Relaxed structures: Au(111) on MoN(10−10) (δ-MoN structure)

The metal film is strained to fit the substrate, and the learned potential PET-MAD placed it. DFT then relaxed the substrate's upper half and the film's two nearest planes, with the rest of the film rigid.

The substrate's slab alone (48 Mo and 48 N atoms), relaxed in r2SCAN+rVV10:
96
Lattice="-5.7234 5.6299 0 -5.7234 -11.2597 0 0 0 28.9719" pbc="T T F"
N -7.148 -7.064 5.5
N -7.148 -1.434 5.5
N -1.424 -1.434 5.5
N -4.288 -7.074 5.59
N -7.145 -4.247 5.603
N -4.287 -1.444 5.59
N -7.145 1.383 5.603
N -1.422 1.383 5.603
N -4.287 4.186 5.59
Mo -8.536 -8.435 6.243
Mo -8.539 -5.682 6.24
Mo -5.752 -5.687 6.238
Mo -8.536 -2.805 6.243
Mo -2.812 -2.805 6.243
Mo -8.539 -0.052 6.24
Mo -5.752 -0.058 6.238
Mo -2.816 -0.052 6.24
Mo -5.752 5.572 6.238
Mo -5.762 -8.437 6.262
Mo -5.762 -2.807 6.262
Mo -5.762 2.823 6.262
N -10.011 -4.239 6.772
N -4.288 -4.239 6.772
N -4.288 1.391 6.772
N -8.572 -7.098 7.829
N -5.728 -7.012 7.83
N -8.572 -1.468 7.829
N -2.849 -1.468 7.829
N -5.728 -1.382 7.83
N -5.728 4.248 7.83
Mo -4.334 -8.477 8.55
Mo -9.959 -5.621 8.526
Mo -4.236 -5.621 8.526
Mo -4.334 -2.847 8.55
Mo -4.236 0.009 8.526
Mo -4.334 2.782 8.55
Mo -7.099 -8.467 8.59
Mo -7.216 -5.609 8.553
Mo -7.099 -2.838 8.59
Mo -7.216 0.021 8.553
Mo -1.493 0.021 8.553
Mo -7.099 2.792 8.59
N -5.723 -9.984 9.42
N -5.723 -4.354 9.42
N -8.585 -4.176 9.421
N -2.862 -4.176 9.421
N -5.723 1.276 9.42
N -2.862 1.454 9.421
N -4.288 -7.048 10.227
N -4.287 -1.419 10.247
N -4.291 4.211 10.235
N -7.148 -7.03 10.272
N -7.156 -1.404 10.281
N -1.43 -1.401 10.264
Mo -5.709 -8.468 11.073
Mo -8.582 -8.427 11.143
Mo -5.703 -5.694 11.12
Mo -2.893 -5.668 11.143
Mo -8.599 -2.805 11.126
Mo -5.724 -2.809 11.15
Mo -2.838 -2.803 11.139
Mo -2.855 -0.034 11.137
Mo -5.732 2.803 11.064
Mo -5.721 5.57 11.138
Mo -8.593 -5.672 11.162
Mo -5.705 -0.053 11.164
N -7.152 -4.26 11.83
N -10.026 -4.24 11.849
N -4.294 -4.243 11.836
N -7.152 1.395 11.83
N -4.291 1.422 11.829
N -1.418 1.393 11.846
N -8.585 -7.037 12.868
N -8.582 -1.409 12.931
N -2.862 -1.414 12.927
N -5.719 -1.43 12.963
Mo -7.123 -8.488 13.42
Mo -4.341 -8.482 13.429
Mo -10.058 -5.601 13.443
Mo -7.123 -5.602 13.445
Mo -4.352 -5.622 13.441
Mo -7.191 -2.925 13.378
Mo -4.256 -2.935 13.403
Mo -1.375 0.026 13.437
Mo -7.157 0.097 13.392
Mo -4.274 0.091 13.391
Mo -7.086 2.799 13.425
Mo -4.314 2.785 13.431
N -5.733 -7.046 14.063
N -8.618 -4.247 14.115
N -2.849 -4.218 14.133
N -2.838 1.454 14.107
N -5.717 4.209 14.072
N -5.726 -9.858 14.189
N -5.723 -4.174 14.174
N -5.715 1.338 14.181

The strained film alone (52 Au atoms), relaxed in r2SCAN+rVV10:
52
Lattice="-5.7234 5.6299 0 -5.7234 -11.2597 0 0 0 28.9719" pbc="T T F"
Au -5.59 -9.766 16.232
Au -8.214 -8.457 16.248
Au -6.023 -6.726 16.24
Au -3.798 -5.001 16.235
Au -6.443 -3.716 16.242
Au -1.645 -3.224 16.235
Au -9.115 -2.39 16.239
Au -4.282 -1.967 16.24
Au -2.083 -0.229 16.239
Au -4.712 1.074 16.246
Au -5.147 4.097 16.242
Au -8.68 -5.429 16.254
Au -6.91 -0.662 16.259
Au -6.503 -8.371 18.593
Au -9.156 -7.074 18.596
Au -4.307 -6.634 18.588
Au -6.956 -5.341 18.589
Au -9.597 -4.037 18.587
Au -4.758 -3.613 18.592
Au -7.394 -2.309 18.587
Au -2.557 -1.869 18.593
Au -5.193 -0.573 18.59
Au -0.352 -0.14 18.585
Au -7.834 0.732 18.592
Au -2.991 1.162 18.589
Au -5.639 2.462 18.585
Au -4.825 -8.293 20.899
Au -7.467 -6.994 20.899
Au -10.108 -5.695 20.899
Au -5.265 -5.262 20.899
Au -7.907 -3.962 20.899
Au -3.064 -3.529 20.899
Au -5.706 -2.23 20.899
Au -8.347 -0.931 20.899
Au -3.504 -0.498 20.899
Au -6.146 0.801 20.899
Au -1.303 1.234 20.899
Au -3.945 2.534 20.899
Au -6.586 3.833 20.899
Au -5.412 -9.881 23.266
Au -8.054 -8.582 23.266
Au -5.853 -6.849 23.266
Au -8.494 -5.55 23.266
Au -3.651 -5.117 23.266
Au -6.293 -3.818 23.266
Au -8.934 -2.519 23.266
Au -4.091 -2.086 23.266
Au -6.733 -0.787 23.266
Au -1.89 -0.354 23.266
Au -4.532 0.946 23.266
Au -7.173 2.245 23.266
Au -4.972 3.977 23.266

The substrate's slab alone (48 Mo and 48 N atoms), relaxed in r2SCAN+rVV10:
96
Lattice="-5.7234 5.6299 0 -5.7234 -11.2597 0 0 0 28.9719" pbc="T T F"
N -7.148 -7.064 5.5
N -7.148 -1.434 5.5
N -1.424 -1.434 5.5
N -4.288 -7.074 5.59
N -7.145 -4.247 5.603
N -4.287 -1.444 5.59
N -7.145 1.383 5.603
N -1.422 1.383 5.603
N -4.287 4.186 5.59
Mo -8.536 -8.435 6.243
Mo -8.539 -5.682 6.24
Mo -5.752 -5.687 6.238
Mo -8.536 -2.805 6.243
Mo -2.812 -2.805 6.243
Mo -8.539 -0.052 6.24
Mo -5.752 -0.058 6.238
Mo -2.816 -0.052 6.24
Mo -5.752 5.572 6.238
Mo -5.762 -8.437 6.262
Mo -5.762 -2.807 6.262
Mo -5.762 2.823 6.262
N -10.011 -4.239 6.772
N -4.288 -4.239 6.772
N -4.288 1.391 6.772
N -8.572 -7.098 7.829
N -5.728 -7.012 7.83
N -8.572 -1.468 7.829
N -2.849 -1.468 7.829
N -5.728 -1.382 7.83
N -5.728 4.248 7.83
Mo -4.334 -8.477 8.55
Mo -9.959 -5.621 8.526
Mo -4.236 -5.621 8.526
Mo -4.334 -2.847 8.55
Mo -4.236 0.009 8.526
Mo -4.334 2.782 8.55
Mo -7.099 -8.467 8.59
Mo -7.216 -5.609 8.553
Mo -7.099 -2.838 8.59
Mo -7.216 0.021 8.553
Mo -1.493 0.021 8.553
Mo -7.099 2.792 8.59
N -5.723 -9.984 9.42
N -5.723 -4.354 9.42
N -8.585 -4.176 9.421
N -2.862 -4.176 9.421
N -5.723 1.276 9.42
N -2.862 1.454 9.421
N -10.007 -7.028 10.234
N -4.283 -7.028 10.234
N -4.283 -1.398 10.234
N -7.153 -7.021 10.269
N -7.152 -1.391 10.269
N -1.429 -1.391 10.269
Mo -5.707 -8.455 11.071
Mo -8.589 -8.425 11.132
Mo -5.711 -5.685 11.136
Mo -8.589 -2.795 11.132
Mo -5.707 -2.825 11.071
Mo -2.865 -2.795 11.132
Mo -5.711 -0.055 11.136
Mo -5.707 2.805 11.071
Mo -5.71 5.575 11.136
Mo -8.593 -5.657 11.153
Mo -8.593 -0.027 11.153
Mo -2.87 -0.027 11.153
N -7.143 -9.855 11.838
N -10.022 -4.221 11.845
N -7.143 -4.225 11.838
N -4.298 -4.221 11.845
N -7.143 1.405 11.838
N -4.298 1.409 11.845
N -8.582 -7.023 12.909
N -8.582 -1.394 12.909
N -2.858 -1.393 12.909
Mo -7.112 -8.466 13.41
Mo -4.326 -8.464 13.422
Mo -10.058 -5.587 13.437
Mo -7.109 -5.581 13.435
Mo -4.335 -5.587 13.437
Mo -7.112 -2.837 13.41
Mo -4.326 -2.834 13.422
Mo -7.109 0.049 13.435
Mo -4.335 0.043 13.437
Mo -1.386 0.049 13.435
Mo -7.112 2.793 13.41
Mo -4.326 2.796 13.422
N -5.721 -7.03 14.061
N -8.58 -4.181 14.082
N -2.857 -4.181 14.082
N -5.721 -1.4 14.061
N -2.857 1.449 14.082
N -5.721 4.23 14.061
N -5.721 -9.841 14.176
N -5.721 -4.211 14.176
N -5.721 1.419 14.176

The strained film alone (52 Au atoms), relaxed in r2SCAN+rVV10:
52
Lattice="-5.7234 5.6299 0 -5.7234 -11.2597 0 0 0 28.9719" pbc="T T F"
Au -5.592 -9.216 16.484
Au -8.234 -7.916 16.484
Au -6.033 -6.184 16.484
Au -8.674 -4.885 16.484
Au -3.831 -4.452 16.484
Au -6.473 -3.153 16.484
Au -1.63 -2.72 16.484
Au -9.115 -1.853 16.484
Au -4.272 -1.42 16.484
Au -6.913 -0.121 16.484
Au -2.07 0.312 16.484
Au -4.712 1.611 16.484
Au -5.152 4.643 16.484
Au -6.085 -10.854 18.832
Au -6.526 -7.823 18.832
Au -9.167 -6.523 18.832
Au -4.324 -6.09 18.832
Au -6.966 -4.791 18.832
Au -9.607 -3.492 18.832
Au -4.765 -3.059 18.832
Au -7.406 -1.76 18.832
Au -2.563 -1.327 18.832
Au -5.205 -0.027 18.832
Au -7.846 1.272 18.832
Au -3.003 1.705 18.832
Au -5.645 3.004 18.832
Au -7.037 -9.468 21.133
Au -4.836 -7.736 21.133
Au -7.477 -6.437 21.133
Au -10.119 -5.137 21.133
Au -5.276 -4.705 21.133
Au -7.918 -3.405 21.133
Au -3.075 -2.972 21.133
Au -5.716 -1.673 21.133
Au -0.873 -1.24 21.133
Au -8.358 -0.374 21.133
Au -3.515 0.059 21.133
Au -6.157 1.358 21.133
Au -3.955 3.091 21.133
Au -5.423 -9.324 23.5
Au -8.064 -8.025 23.5
Au -5.863 -6.292 23.5
Au -8.505 -4.993 23.5
Au -3.662 -4.56 23.5
Au -6.303 -3.261 23.5
Au -1.46 -2.828 23.5
Au -8.945 -1.962 23.5
Au -4.102 -1.529 23.5
Au -6.744 -0.23 23.5
Au -1.901 0.204 23.5
Au -4.542 1.503 23.5
Au -4.983 4.534 23.5
